Relaxed structures: amorphous Zr51N39Ni10

A learned potential made each cell by melting and quenching, and DFT then relaxed it at 0 K.

A cell of the glass, with its volume free (N38Ni10Zr50), relaxed in r2SCAN:
98
Lattice="11.2839 0 0 0 11.2839 0 0 0 11.2839" pbc="T T T"
Zr 1.516 0.797 0.051
Zr 7.275 0.939 0.058
N 0.6 7.182 0.309
Zr 4.41 1.523 0.589
Zr 6.768 9.133 0.742
Zr 9.801 10.261 0.694
Zr 8.669 3.626 0.755
N 6.871 4.782 0.811
N 2.869 5.635 0.942
Zr 5.039 6.005 0.96
Ni 0.293 2.843 1.051
N 10.965 0.877 1.156
Zr 3.68 10.058 1.153
N 2.435 2.46 1.293
N 9.569 5.572 1.327
N 6.925 7.313 1.738
N 7.946 10.783 1.791
Zr 2.134 7.407 1.9
Zr 10.601 7.172 2.357
N 10.287 9.235 2.364
Zr 9.422 1.303 2.553
Zr 6.318 3.059 2.579
Zr 2.525 4.298 2.638
N 5.067 9.592 2.607
N 2.17 10.025 2.642
Zr 7.864 5.706 2.822
N 8.53 3.398 3.026
Zr 6.243 11.271 3.007
Zr 2.308 1.156 3.146
N 0.957 5.813 3.06
Zr 10.713 4.169 3.311
Ni 4.975 4.95 3.45
Zr 5.743 7.804 3.495
N 1.258 2.959 3.815
Zr 0.429 9.813 3.83
Zr 8.729 9.158 3.91
N 6.475 1.654 4.446
Zr 3.465 9.615 4.391
N 7.496 6.998 4.636
Ni 11.151 1.862 4.684
N 10.494 7.969 4.681
N 6.738 9.669 4.705
N 3.488 0.471 4.842
Ni 9.768 11.22 4.847
Zr 1.111 6.882 4.88
Zr 8.189 2.94 5.187
Ni 6.803 5.276 5.306
N 4.559 7.952 5.48
Zr 4.628 2.21 5.588
Zr 4.361 5.808 5.584
Zr 9.348 6.355 5.617
N 1.726 9.162 5.606
Zr 1.66 3.677 5.762
Zr 6.886 0.017 6.043
Ni 10.467 4.122 6.283
Zr 6.597 8.186 6.327
Zr 1.908 0.296 6.378
N 2.311 5.811 6.462
N 0.499 1.892 6.618
N 8.226 1.469 6.796
Zr 11.041 8.944 6.78
N 2.955 2.659 7.132
Zr 10.107 0.755 7.171
N 5.363 1.088 7.187
Zr 2.957 7.962 7.156
Ni 6.529 4.635 7.549
N 6.587 9.815 7.695
Zr 0.481 5.943 7.897
Zr 3.45 4.605 8.135
Ni 8.411 6.9 8.21
Zr 6.911 2.045 8.299
N 10.043 9.932 8.291
Zr 0.888 2.75 8.603
N 1.136 7.972 8.566
Zr 9.046 4.294 8.719
Zr 3.825 1.548 8.751
N 3.905 8.537 9.046
Zr 8.191 9.515 9.027
N 7.249 5.525 9.104
Zr 5.537 6.845 9.081
Zr 2.179 9.936 9.255
N 1.546 4.858 9.439
Zr 5.242 10.379 9.367
Ni 11.119 10.909 9.428
N 9.986 6.135 9.461
N 5.636 1.459 9.989
N 4.354 5.343 10.027
Zr 10.782 8.094 9.989
N 8.075 2.72 10.094
Zr 2.477 6.849 10.215
Zr 6.018 3.841 10.345
Zr 10.05 1.688 10.431
N 3.384 11.283 10.495
Ni 4.444 8.307 10.917
Zr 2.796 3.898 10.98
Zr 8.112 6.488 11.003
N 8.805 8.6 10.959
Zr 11.134 5.15 11.064

A cell of the glass, with its volume free (N40Ni10Zr52), relaxed in r2SCAN:
102
Lattice="11.3864 0 0 0 11.3864 0 0 0 11.3864" pbc="T T T"
Zr 10.222 6.644 0.007
Zr 6.797 7.601 0.039
Ni 3.273 7.426 0.15
Zr 0.989 8.858 0.115
N 10.994 10.536 0.301
Zr 9.357 0.617 0.413
N 0.029 4.357 0.848
Zr 6.863 2.199 1.049
Zr 4.864 5.277 0.992
Zr 1.626 5.663 1.069
N 8.825 7.739 1.244
N 5.893 8.915 1.391
N 7.545 0.155 1.494
N 0.371 7.369 1.529
Zr 1.379 2.522 1.643
Ni 8.318 5.881 1.694
Zr 4.093 9.958 1.744
N 5.468 3.534 1.891
Zr 7.84 9.44 2.108
N 6.455 6.185 2.188
N 3.453 6.503 2.168
N 1.826 9.956 2.249
Ni 10.459 1.705 2.399
Zr 11.22 10.63 2.419
Ni 5.909 0.243 2.493
Zr 10.126 4.191 2.496
Zr 4.296 2.088 2.877
Zr 10.241 7.721 3.061
Zr 2.099 7.923 3.115
Zr 5.222 7.561 3.447
Zr 6.56 4.46 3.597
N 9.51 9.843 3.612
Zr 8.499 0.481 3.691
N 2.311 1.873 3.713
Zr 3.28 4.806 3.736
Ni 7.666 6.857 3.662
N 3.895 9.271 3.935
Ni 0.694 5.451 4.142
Zr 2.405 10.879 4.206
Ni 6.334 1.717 4.621
Zr 0.284 1.819 4.663
N 4.876 3.256 4.707
N 10.706 4.179 4.668
Zr 5.473 10.644 4.929
Zr 8.065 8.848 5.221
Zr 8.958 3 5.291
Ni 2.935 6.452 5.318
Zr 9.411 5.979 5.393
N 10.165 8.05 5.546
N 9.765 0.908 5.579
N 1.551 9.502 5.648
N 7.576 4.637 5.707
Zr 10.631 10.229 5.69
Zr 3.218 2.13 5.76
N 5.908 8.573 5.801
Zr 0.786 7.562 6.048
N 3.703 11.366 6.112
Zr 6.326 6.403 6.28
Zr 3.685 8.716 6.336
Zr 0.415 4.247 6.588
Zr 7.863 0.376 6.715
N 1.198 2.053 6.745
Zr 6.171 3.233 6.668
Zr 3.438 4.97 7.186
N 8.709 9.718 7.176
Zr 1.759 11.21 7.219
N 8.082 6.812 7.32
N 8.294 2.528 7.38
N 10.992 6.045 7.403
N 2.778 7.082 7.517
Zr 10.492 1.684 7.631
N 4.155 2.756 7.672
N 5.437 5.163 7.773
Zr 8.827 4.635 7.942
Zr 4.841 0.603 7.97
Zr 9.806 7.781 7.994
Zr 6.545 9.176 7.998
Zr 2.176 2.619 8.726
Ni 0.573 9.349 8.772
N 6.984 11.19 8.78
Zr 1.239 6.553 8.941
N 2.827 0.451 9.063
Zr 9.251 10.509 9.143
Zr 4.658 6.773 9.249
Zr 7.776 1.819 9.365
Zr 5.264 3.715 9.48
Zr 3.45 9.698 9.626
N 10.076 1.118 9.711
N 9.625 5.132 9.913
N 11.111 7.894 9.9
N 5.653 8.614 9.88
Zr 0.667 0.301 10.138
Ni 2.908 4.895 10.201
N 5.765 1.718 10.523
Zr 10.719 3.274 10.524
N 6.041 5.662 10.553
Zr 6.291 10.744 10.862
Zr 3.698 1.324 11.019
N 1.527 2.062 10.958
Zr 7.927 4.652 10.965
N 4.135 10.708 11.227
N 8.65 2.696 11.329

A cell of the glass, with its volume free (N38Ni10Zr50), relaxed in r2SCAN:
98
Lattice="11.2729 0 0 0 11.2729 0 0 0 11.2729" pbc="T T T"
N 10.006 2.765 0.003
Zr 3.386 4.259 0.18
N 4.507 10.656 0.194
N 1.71 5.768 0.327
Zr 0.251 7.468 0.407
Zr 8.143 1.292 0.597
Zr 7.791 9.048 0.644
N 9.977 5.792 0.745
N 9.804 8.682 0.695
Zr 0.076 1.343 0.981
Zr 6.387 4.111 1
N 4.675 5.684 1.345
N 1.662 8.853 1.454
N 9.655 0.115 1.556
N 4.488 2.873 1.616
Zr 2.948 6.986 1.744
Zr 9.567 3.933 1.767
Ni 1.419 4.417 1.861
Zr 5.414 10.024 2.023
N 7.705 2.711 2.313
Zr 9.112 6.914 2.397
Zr 10.909 9.846 2.371
N 1.135 0.235 2.625
Zr 2.69 1.745 2.598
Zr 5.991 6.949 2.58
N 7.359 8.653 2.677
N 4.263 8.375 2.92
N 4.061 0.176 3.029
Zr 5.808 1.769 2.994
Ni 0.236 2.842 3.223
N 10.933 7.652 3.17
Zr 2.561 9.826 3.152
Zr 4.095 4.446 3.368
Zr 8.828 0.763 3.494
Zr 7.298 4.411 3.846
N 9.477 5.153 3.757
Zr 0.412 5.606 3.951
N 6.732 0.104 4.137
N 10.043 10.453 4.33
N 5.453 5.789 4.458
N 5.558 3.042 4.708
Zr 7.27 9.31 4.734
Zr 0.544 0.558 4.903
Zr 4.485 7.643 4.959
Zr 9.777 3.28 5.063
Zr 10.967 8.536 5.068
Zr 4.595 11.045 5.116
Ni 1.694 3.292 5.163
Ni 3.909 2.34 5.42
Ni 2.089 9.493 5.681
Zr 6.997 1.729 5.909
N 7.737 4.468 5.907
Zr 9.055 6.254 5.859
N 8.802 8.407 5.902
N 11.179 6.512 6.019
N 5.501 9.244 5.985
Zr 5.527 4.476 6.27
Zr 2.037 6.922 6.426
Zr 9.356 10.561 6.624
Ni 2.622 0.466 6.687
Ni 9.642 1.657 6.809
Ni 0.772 1.877 7.09
Zr 0.197 4.406 7.081
Ni 6.389 10.495 7.277
N 6.451 2.706 7.705
Zr 3.959 9.321 7.655
Zr 4.63 1.314 7.929
Zr 8.364 4.181 7.887
N 8.823 6.332 8.132
Zr 8.018 8.303 8.096
Zr 0.873 10.09 8.178
Zr 2.826 4.134 8.28
N 1.317 5.787 8.326
Zr 10.927 7.243 8.438
N 9.892 9.266 8.359
N 2.94 11.002 8.643
N 0.916 3.101 8.828
Zr 7.471 1.075 8.968
Zr 10.409 1.944 9.206
Zr 5.729 3.92 9.371
Zr 2.06 1.451 9.602
N 4.092 5.397 9.634
Zr 2.566 6.903 9.602
N 3.906 2.642 9.662
N 4.146 8.455 9.663
N 0.883 8.573 9.867
Zr 5.83 9.863 9.962
N 7.125 7.988 10.052
N 0.345 0.28 10.225
Zr 10.041 10.147 10.332
Ni 8.427 3.457 10.372
Zr 0.168 4.575 10.54
Zr 8.474 6.17 10.455
N 7.843 10.778 10.522
N 6.75 2.452 10.675
Zr 5.352 6.848 10.722
Zr 2.664 9.669 10.856
Zr 4.852 1.434 11.24

A cell of the glass, with its volume free (N40Ni10Zr52), relaxed in r2SCAN:
102
Lattice="11.4108 0 0 0 11.4108 0 0 0 11.4108" pbc="T T T"
Zr 0.956 5.061 0.112
N 9.247 1.974 0.201
Zr 6.03 9.81 0.2
Zr 9.593 6.959 0.436
N 7.699 8.061 0.544
N 6.775 4.731 0.877
Zr 0.571 8.853 0.875
Zr 0.267 1.064 1.043
N 2.578 4.162 1.031
Zr 4.595 4.712 1.08
Ni 4.769 7.414 1.184
N 0.89 6.819 1.361
N 2.578 1.138 1.491
Ni 3.525 9.363 1.464
Zr 9.72 3.701 1.552
Zr 8.138 0.926 1.869
Zr 4.898 0.921 2.001
N 6.645 10.724 2.116
N 0.12 2.834 2.217
Zr 7.032 6.517 2.19
N 10.31 8.646 2.2
N 9.123 5.76 2.299
Ni 10.45 10.717 2.275
Zr 8.246 9.264 2.382
Zr 2.305 2.958 2.749
N 4.628 3.018 2.667
Zr 6.681 3.473 2.736
N 4.83 6.108 2.679
Zr 2.812 6.924 2.832
Zr 10.993 6.544 3.144
N 8.676 2.679 3.246
Zr 2.315 11.055 3.2
N 3.228 9.026 3.319
Zr 5.292 9.611 3.564
Ni 0.054 3.94 3.717
N 6.86 8.071 3.686
Zr 10.607 1.468 3.881
N 4.271 0.302 4.049
N 0.997 7.538 4.335
Zr 10.855 9.379 4.373
Zr 8.659 5.033 4.494
N 9.69 7.462 4.679
N 2.881 3.279 4.84
Zr 5.59 6.111 4.805
Zr 4.772 2.369 4.864
N 6.526 3.777 4.927
Ni 8.904 10.88 4.865
N 10.967 5.156 4.983
Zr 7.802 1.774 5.148
N 3.497 6.543 5.098
Zr 1.974 5.068 5.258
Zr 2.536 8.556 5.252
Zr 7.991 8.197 5.497
Zr 1.537 1.942 5.766
Ni 1.194 10.842 5.891
N 7.608 5.994 6.113
Zr 11.167 7.001 6.253
Ni 5.349 8.92 6.263
Zr 4.213 11.226 6.269
N 6.025 1.093 6.361
Zr 10.478 3.78 6.603
Zr 7.057 3.883 7.091
Zr 10.414 0.627 7.175
N 1.61 7.542 7.23
Ni 10.411 9.408 7.223
Zr 3.649 6.804 7.347
Zr 7.461 10.878 7.258
N 3.205 4.792 7.509
N 7.043 8.786 7.451
N 0.434 2.466 7.645
Zr 6.644 6.775 7.806
N 10.888 5.614 7.899
Zr 2.029 9.588 8.062
Ni 8.642 2.308 8.198
Zr 1.381 4.622 8.391
N 9.373 10.506 8.494
Zr 1.998 1.266 8.58
N 3.646 11.041 8.609
Zr 5.145 9.305 8.755
Zr 4.727 4.348 8.91
Zr 5.345 1.041 8.96
N 6.983 4.963 9.136
Zr 9.221 5.42 9.156
N 4.852 6.902 9.15
Zr 0.237 7.505 9.215
N 6.726 10.629 9.53
Zr 8.435 8.86 9.581
Zr 11.142 10.554 9.837
Zr 10.772 2.535 9.922
N 1.722 6.167 9.92
N 1.363 3.406 10.047
Zr 8.37 0.587 10.105
N 1.582 9.153 10.206
N 1.072 0.856 10.47
Zr 3.251 7.571 10.526
Zr 7.453 3.469 10.722
Zr 6.423 6.546 10.686
N 10.427 8.622 10.657
Zr 2.853 10.808 10.923
N 10.07 4.644 10.974
Zr 2.858 2.454 11.142
Ni 5.632 1.858 11.209

A cell of the glass, with its volume free (N38Ni10Zr50), relaxed in r2SCAN:
98
Lattice="11.3163 0 0 0 11.3163 0 0 0 11.3163" pbc="T T T"
Zr 0.856 0.241 0.035
Zr 8.971 10.25 0.006
N 6.735 5.495 0.413
N 5.455 8.147 0.415
Zr 3.694 1.888 0.734
Zr 9.838 2.259 0.867
Zr 1.969 4.744 0.86
Zr 6.63 1.37 1.269
N 3.766 5.798 1.421
N 4.913 11.183 1.39
N 10.502 11.179 1.423
N 7.585 10.297 1.551
Zr 11.134 8.563 1.701
Zr 3.18 9.825 1.68
Zr 8.334 5.087 1.75
N 9.617 6.799 1.787
N 2.092 0.393 1.865
Zr 5.599 6.737 1.938
N 2.567 3.051 2.061
N 10.566 3.55 2.363
N 8.158 1.925 2.705
N 5.131 2.342 2.737
Zr 2.62 7.048 3.045
Zr 5.981 9.952 2.954
Zr 8.908 11.189 2.978
Zr 10.983 5.614 3.146
N 4.381 8.464 3.093
Zr 4.036 4.123 3.242
N 1.624 9.046 3.18
Zr 0.661 10.951 3.31
N 1.831 5.075 3.409
Zr 3.638 0.912 3.465
Zr 1.016 3.009 3.466
Zr 8.663 7.737 3.574
N 10.165 9.433 3.608
N 8.696 5.299 3.998
Zr 9.28 3.092 4.13
Zr 6.462 1.695 4.327
Ni 5.776 7.65 4.382
N 5.173 11.116 4.607
Zr 6.714 5.227 4.792
Zr 0.187 8.079 4.804
Zr 3.327 9.321 4.823
N 11.149 4.262 5.026
Ni 1.783 1.287 5.094
Ni 10.612 0.959 5.211
N 2.459 7.403 5.236
Ni 6.882 10.246 5.435
Zr 1.667 5.379 5.602
N 9.244 7.892 5.716
Zr 9.534 10.066 5.899
Ni 8.336 1.009 5.976
Zr 9.752 5.782 6.013
Ni 4.244 6.459 6.008
Zr 3.405 2.886 6.535
Zr 7.278 7.789 6.457
Zr 0.076 2.85 6.565
Zr 4.713 0.007 6.667
N 0.237 6.738 6.683
Ni 5.93 2.556 6.766
N 3.21 9.745 7.009
Zr 1.488 11.162 7.003
Zr 1.78 7.995 7.304
Zr 8.226 3.067 7.408
N 1.703 3.853 7.622
Zr 5.642 5.105 7.819
N 3.291 1.234 7.874
Zr 4.628 8.175 8.03
N 9.496 10.08 8.022
Ni 8.223 5.737 8.315
Zr 7.35 10.488 8.317
Ni 11.079 6.129 8.413
Zr 10.261 0.696 8.751
Zr 2.57 5.359 8.935
N 5.196 10.547 8.917
Zr 9.563 8.241 9.013
N 0.926 11.188 9.105
N 2.736 8.091 9.185
Zr 5.091 1.556 9.271
Zr 1.897 2.201 9.265
N 8.85 2.354 9.306
Zr 2.992 10.323 9.352
Zr 10.512 3.774 9.509
N 4.707 6.265 9.488
N 7.67 9.053 9.957
Ni 7.86 1.038 10.151
Zr 6.686 7.094 10.175
Zr 7.514 3.772 10.418
N 3.112 0.804 10.467
N 2.782 3.749 10.498
N 0.112 2.12 10.648
N 10.343 8.516 10.934
Zr 4.752 4.696 11.015
Zr 3.426 7.546 11.047
Zr 5.846 10.028 10.959
N 5.542 2.665 11.086
Zr 10.511 6.312 11.15
N 9.445 4.369 11.252

A cell of the glass, with its volume free (N40Ni10Zr52), relaxed in r2SCAN:
102
Lattice="11.4448 0 0 0 11.4448 0 0 0 11.4448" pbc="T T T"
N 7.522 3.257 0.188
N 3.857 7.851 0.501
Zr 1.456 8.081 0.481
N 6.881 8.708 0.52
Ni 10.532 9.222 0.485
N 0.499 0.976 0.556
Zr 11.346 5.461 0.768
Zr 3.316 5.806 0.8
N 9.234 5.851 0.832
N 2.064 10.102 0.863
Zr 4.077 9.95 1.003
N 4.394 0.771 1.262
Zr 8.164 10.216 1.351
Zr 6.619 1.654 1.462
Zr 8.909 3.774 1.747
N 9.549 1.728 1.811
Zr 3.512 2.77 1.767
Zr 0.168 2.485 2.133
N 1.495 6.684 2.058
Zr 0.718 11.031 2.202
Zr 5.82 7.674 2.326
N 7.289 0.188 2.839
Zr 9.101 6.957 2.847
Zr 5.824 4.474 2.918
Ni 10.167 9.504 2.996
N 4.74 9.678 3.074
N 7.558 3.174 3.202
N 7.094 6.201 3.281
Zr 4.258 0.45 3.444
N 5.079 2.398 3.427
N 8.237 8.843 3.388
Ni 10.611 4.769 3.456
Zr 9.386 0.596 3.65
Zr 1.616 5.094 3.613
Ni 4.022 5.801 3.625
Zr 0.794 8.011 3.674
N 0.145 1.058 3.825
Ni 2.018 1.652 3.915
Zr 6.752 10.068 4.142
Zr 8.315 4.623 4.649
Zr 6.817 1.841 4.865
N 1.792 9.352 4.933
Zr 3.792 3.107 5.041
Zr 11.047 2.715 5.206
N 1.367 6.59 5.213
Zr 3.896 9.285 5.168
Zr 6.624 7.06 5.366
N 8.246 11.009 5.482
Zr 0.777 11.167 5.474
N 8.779 6.832 5.637
Zr 9.421 9.055 5.568
Ni 5.859 4.53 5.839
Zr 10.831 6 5.785
N 5.956 9.025 5.893
Ni 3.671 0.522 6.064
Zr 3.35 6.091 6.17
N 10.936 10.038 6.803
N 0.022 1.488 6.944
Zr 1.232 8.247 6.872
Zr 9.421 0.441 7.086
N 4.253 4.293 7.07
Zr 6.46 10.847 7.051
N 7.245 1.469 7.175
Zr 8.074 3.44 7.282
Zr 5.188 2.341 7.622
N 10.895 7.242 7.591
Ni 5.397 8.377 7.614
Zr 1.989 1.79 7.694
N 2.168 6.362 7.932
Zr 8.705 6.859 7.992
Zr 5.934 5.475 8.239
Zr 10.787 3.022 8.274
Ni 8.113 9.354 8.431
Zr 3.606 10.52 8.592
Zr 10.667 9.143 8.792
N 1.191 3.717 8.908
N 5.419 0.369 8.978
N 6.613 3.627 9.018
Zr 3.119 4.49 8.997
Zr 0.408 5.852 9.011
N 1.63 9.184 9.098
N 9.121 2.392 9.258
Zr 3.154 7.56 9.394
N 4.819 8.868 9.388
N 2.326 0.808 9.568
Zr 7.197 1.584 9.635
N 7.516 6.277 9.856
N 4.498 5.781 9.995
Zr 6.418 10.193 10.148
Zr 8.623 4.478 10.249
Ni 9.208 10.547 10.263
Zr 1.06 10.935 10.543
Zr 4.192 1.286 10.588
Zr 5.803 7.352 10.664
Zr 1.348 2.643 10.798
N 1.591 6.21 10.758
Zr 5.564 3.998 10.949
N 3.386 3.423 11.114
Zr 8.856 7.583 11.084
Zr 9.843 1.415 11.203
N 7.725 0.29 11.318
N 10.775 3.558 11.437
